Relaxed structures: Fm-3m Au(111) on Pmc21 AlInN2(110) [wurtzite (10-10)]

15 cells of Au(111) on 3 of AlInN2(110), with [01-1] along [1-11]; the film is strained by −0.3% and −2.4% in the plane and +1.9% along its normal. The learned potential PET-MAD placed the film on the substrate, for up to three pairs of terminations. DFT then relaxed up to 6 Å on each side of the interface, with the rest of the substrate held and the rest of the film rigid, and the same atoms of each slab alone.

The interface (Al42Au75In42N84), relaxed in r2SCAN+rVV10:
243
Lattice="5.3682 6.6342 0 -10.7364 6.6342 0 0 0 43.2" pbc="T T F"
N -0.844 0.825 6.553
N -5.913 4.432 6.567
In -2.584 4.369 6.592
N -0.544 4.432 6.567
In 2.784 4.369 6.592
N -6.212 7.46 6.553
N -0.844 7.46 6.553
In -2.584 11.003 6.592
N -5.913 11.066 6.567
Al -7.938 7.622 6.863
Al -2.57 7.622 6.863
Al 2.799 7.622 6.863
N -8.885 6.121 7.292
N -3.517 6.121 7.292
N 1.851 6.121 7.292
In -0.044 2.567 7.353
Al -5.41 6.021 7.362
Al -0.041 6.021 7.362
In -5.412 9.202 7.353
In -0.044 9.202 7.353
Al -5.41 12.655 7.362
N -3.248 2.564 7.527
N -8.616 9.199 7.527
N -3.248 9.199 7.527
N -5.87 6.08 9.287
N -0.502 6.08 9.287
N 4.867 6.08 9.287
N -0.8 2.471 9.412
Al -2.668 2.615 9.399
In -8.046 5.978 9.353
In -2.678 5.978 9.353
In 2.69 5.978 9.353
N -6.168 9.105 9.412
N -0.8 9.105 9.412
Al -8.036 9.249 9.399
Al -2.668 9.249 9.399
N -8.851 7.754 10.186
N -3.482 7.754 10.186
N 1.886 7.754 10.186
Al -0.002 1.007 10.266
In -5.391 4.237 10.286
In -0.022 4.237 10.286
Al -5.37 7.642 10.266
Al -0.002 7.642 10.266
In -5.39 10.871 10.286
N -3.205 4.17 10.357
N 2.163 4.17 10.357
N -3.205 10.804 10.357
N -0.499 1.065 12.122
N -5.867 7.7 12.122
N -0.499 7.7 12.122
Al -2.673 4.236 12.206
Al 2.695 4.236 12.206
In -8.048 7.63 12.162
In -2.68 7.63 12.162
In 2.688 7.63 12.162
Al -2.673 10.87 12.206
N -6.165 4.103 12.281
N -0.796 4.103 12.281
N -6.165 10.738 12.281
N -3.481 2.763 13.046
N 1.888 2.763 13.046
N -3.481 9.397 13.046
Al 0.011 2.63 13.122
Al -5.357 9.264 13.122
Al 0.011 9.264 13.122
N -8.551 5.801 13.206
N -3.183 5.801 13.206
N 2.185 5.801 13.206
In -5.364 5.87 13.166
In 0.004 5.87 13.166
In -5.364 12.504 13.166
In -2.68 2.626 15.017
N -0.499 2.695 14.978
In -8.048 9.26 15.017
N -5.867 9.329 14.978
In -2.68 9.26 15.017
N -0.499 9.329 14.978
N -6.165 5.733 15.137
N -0.796 5.733 15.137
N 4.572 5.733 15.137
Al -8.041 5.865 15.062
Al -2.673 5.865 15.062
Al 2.695 5.865 15.062
N -3.48 4.392 15.902
N 1.888 4.392 15.902
N -3.48 11.026 15.902
In 0.004 0.865 16.022
Al -5.357 4.26 15.978
Al 0.011 4.26 15.978
In -5.364 7.499 16.022
In 0.004 7.499 16.022
Al -5.357 10.894 15.978
N -8.551 7.43 16.061
N -3.183 7.43 16.061
N 2.185 7.43 16.061
N -5.867 4.324 17.834
N -0.499 4.324 17.834
N -5.867 10.959 17.834
In -2.68 4.255 17.873
In 2.688 4.255 17.873
Al -8.041 7.495 17.917
Al -2.673 7.495 17.917
Al 2.695 7.495 17.917
In -2.68 10.89 17.873
N -0.796 0.728 17.993
N -6.165 7.362 17.993
N -0.796 7.362 17.993
Al -5.357 5.889 18.834
Al 0.011 5.889 18.834
N -8.849 6.022 18.758
N -3.48 6.022 18.758
N 1.888 6.022 18.758
Al -5.357 12.524 18.834
N -3.183 2.426 18.917
In 0.004 2.495 18.878
N -8.551 9.06 18.917
In -5.364 9.129 18.878
N -3.183 9.06 18.917
In 0.004 9.129 18.878
N -0.518 5.943 20.681
In 2.681 5.891 20.738
N -5.88 5.951 20.683
N -5.873 12.588 20.681
N -0.797 2.372 20.849
Al -2.679 2.492 20.771
In -8.064 5.897 20.754
In -2.702 5.883 20.752
N -0.799 9.001 20.845
Al -8.046 9.122 20.774
Al -2.68 9.118 20.764
N -6.164 9.008 20.851
Al 0.003 7.509 21.648
N -8.844 7.667 21.649
N -3.494 7.66 21.619
N 1.877 7.66 21.606
Al 0.018 0.882 21.653
In -5.37 4.137 21.724
In -0.005 4.137 21.734
Al -5.37 7.514 21.666
In -5.359 10.777 21.727
N -3.195 4.038 21.788
N 2.172 4.051 21.751
N -3.189 10.67 21.753
N -0.542 0.931 23.479
N -5.924 7.564 23.509
N -0.539 7.551 23.483
Al 2.67 4.128 23.616
In -2.707 7.562 23.622
In 2.664 7.561 23.604
Al -2.702 10.743 23.626
N -6.182 3.993 23.713
N -0.84 4.001 23.737
Al -2.716 4.116 23.68
In -8.09 7.563 23.694
N -6.19 10.657 23.717
Al -0.01 2.477 24.389
N 2.143 5.707 24.446
Al -5.379 9.128 24.38
Al 0.008 9.104 24.382
N -3.536 2.646 24.523
N 1.796 2.725 24.477
N -8.605 5.67 24.461
N -3.248 5.716 24.477
N -3.557 9.305 24.477
In -5.393 5.772 24.632
In -0.004 5.77 24.593
In -5.378 12.439 24.623
Au -7.414 4.922 26.645
Au 3.044 5.772 26.578
Au 1.498 3.421 26.727
Au -2.61 6.375 26.655
Au 2.061 8.667 26.738
Au -3.607 9.217 26.725
Au -0.489 1.293 26.818
Au -0.865 8.8 26.819
Au -6.449 9.68 26.824
Au -1.268 3.948 26.897
Au -5.534 7.113 27.009
Au -8.342 7.484 27.038
Au -4.651 4.461 27.08
Au 0.256 6.304 27.152
Au -4.852 11.93 27.187
Au 2.805 4.22 29.159
Au -3.935 7.735 29.237
Au -2.213 9.965 29.174
Au 1.009 1.99 29.324
Au -1.867 2.454 29.262
Au -2.901 5.085 29.268
Au 1.8 6.886 29.307
Au -0.002 4.62 29.387
Au -5.801 5.524 29.409
Au -8.637 5.941 29.4
Au 4.548 6.424 29.358
Au -1.177 7.3 29.356
Au -6.873 8.199 29.383
Au 0.661 9.462 29.362
Au -5.055 10.324 29.397
Au -0.33 3.017 31.729
Au -3.193 3.459 31.729
Au -6.056 3.901 31.729
Au 1.46 5.228 31.729
Au -1.403 5.671 31.729
Au -4.266 6.113 31.729
Au -7.129 6.555 31.729
Au -9.992 6.997 31.729
Au 3.249 7.44 31.729
Au 0.386 7.882 31.729
Au -2.477 8.324 31.729
Au -5.34 8.767 31.729
Au -8.203 9.209 31.729
Au -3.55 10.978 31.729
Au -6.414 11.42 31.729
Au -0.567 1.396 34.149
Au 1.223 3.608 34.149
Au -1.64 4.05 34.149
Au -4.504 4.492 34.149
Au -7.367 4.935 34.149
Au 3.012 5.819 34.149
Au 0.149 6.262 34.149
Au -2.714 6.704 34.149
Au -5.577 7.146 34.149
Au -8.44 7.588 34.149
Au 1.938 8.473 34.149
Au -0.925 8.915 34.149
Au -3.788 9.357 34.149
Au -6.651 9.8 34.149
Au -4.861 12.011 34.149
Au 0.984 1.981 36.632
Au -1.879 2.423 36.632
Au 2.773 4.192 36.632
Au -0.09 4.635 36.632
Au -2.953 5.077 36.632
Au -5.816 5.519 36.632
Au -8.679 5.962 36.632
Au 4.562 6.404 36.632
Au 1.699 6.846 36.632
Au -1.164 7.288 36.632
Au -4.027 7.731 36.632
Au -6.89 8.173 36.632
Au 0.626 9.5 36.632
Au -2.237 9.942 36.632
Au -5.1 10.384 36.632

The strained slab of Fm-3m Au(111) alone (Au75), relaxed in r2SCAN+rVV10:
75
Lattice="5.3682 6.6342 0 -10.7364 6.6342 0 0 0 23.04" pbc="T T F"
Au -0.493 1.397 6.718
Au 1.296 3.608 6.718
Au -1.567 4.05 6.718
Au -4.43 4.492 6.718
Au -7.293 4.935 6.718
Au 3.085 5.819 6.719
Au 0.222 6.261 6.718
Au -2.641 6.704 6.718
Au -5.504 7.146 6.718
Au -8.367 7.589 6.718
Au 2.011 8.473 6.718
Au -0.852 8.915 6.718
Au -3.714 9.358 6.718
Au -6.577 9.8 6.719
Au -4.788 12.011 6.718
Au 1.052 1.978 9.137
Au -1.811 2.421 9.137
Au 2.841 4.19 9.137
Au -0.022 4.632 9.137
Au -2.885 5.075 9.137
Au -5.747 5.517 9.137
Au -8.61 5.959 9.137
Au 4.631 6.401 9.137
Au 1.768 6.844 9.137
Au -1.095 7.286 9.137
Au -3.958 7.729 9.137
Au -6.821 8.171 9.137
Au 0.694 9.498 9.137
Au -2.169 9.94 9.137
Au -5.032 10.382 9.137
Au -0.264 3.009 11.522
Au -3.127 3.451 11.522
Au -5.99 3.894 11.522
Au 1.525 5.22 11.522
Au -1.338 5.663 11.522
Au -4.201 6.105 11.522
Au -7.064 6.547 11.522
Au -9.927 6.99 11.522
Au 3.314 7.432 11.522
Au 0.451 7.874 11.522
Au -2.412 8.316 11.522
Au -5.275 8.759 11.522
Au -8.138 9.201 11.522
Au -3.485 10.97 11.522
Au -6.348 11.412 11.522
Au -0.502 1.389 13.944
Au 1.288 3.6 13.944
Au -1.575 4.042 13.944
Au -4.438 4.484 13.944
Au -7.301 4.927 13.944
Au 3.077 5.811 13.944
Au 0.214 6.254 13.944
Au -2.649 6.696 13.944
Au -5.512 7.138 13.944
Au -8.375 7.581 13.944
Au 2.004 8.465 13.944
Au -0.86 8.907 13.944
Au -3.723 9.35 13.944
Au -6.586 9.792 13.944
Au -4.796 12.003 13.944
Au 1.049 1.973 16.426
Au -1.814 2.415 16.426
Au 2.838 4.184 16.426
Au -0.025 4.627 16.426
Au -2.888 5.069 16.426
Au -5.751 5.511 16.426
Au -8.614 5.954 16.426
Au 4.628 6.396 16.426
Au 1.765 6.838 16.426
Au -1.099 7.28 16.426
Au -3.962 7.723 16.426
Au -6.825 8.165 16.426
Au 0.691 9.492 16.426
Au -2.172 9.934 16.426
Au -5.035 10.376 16.426
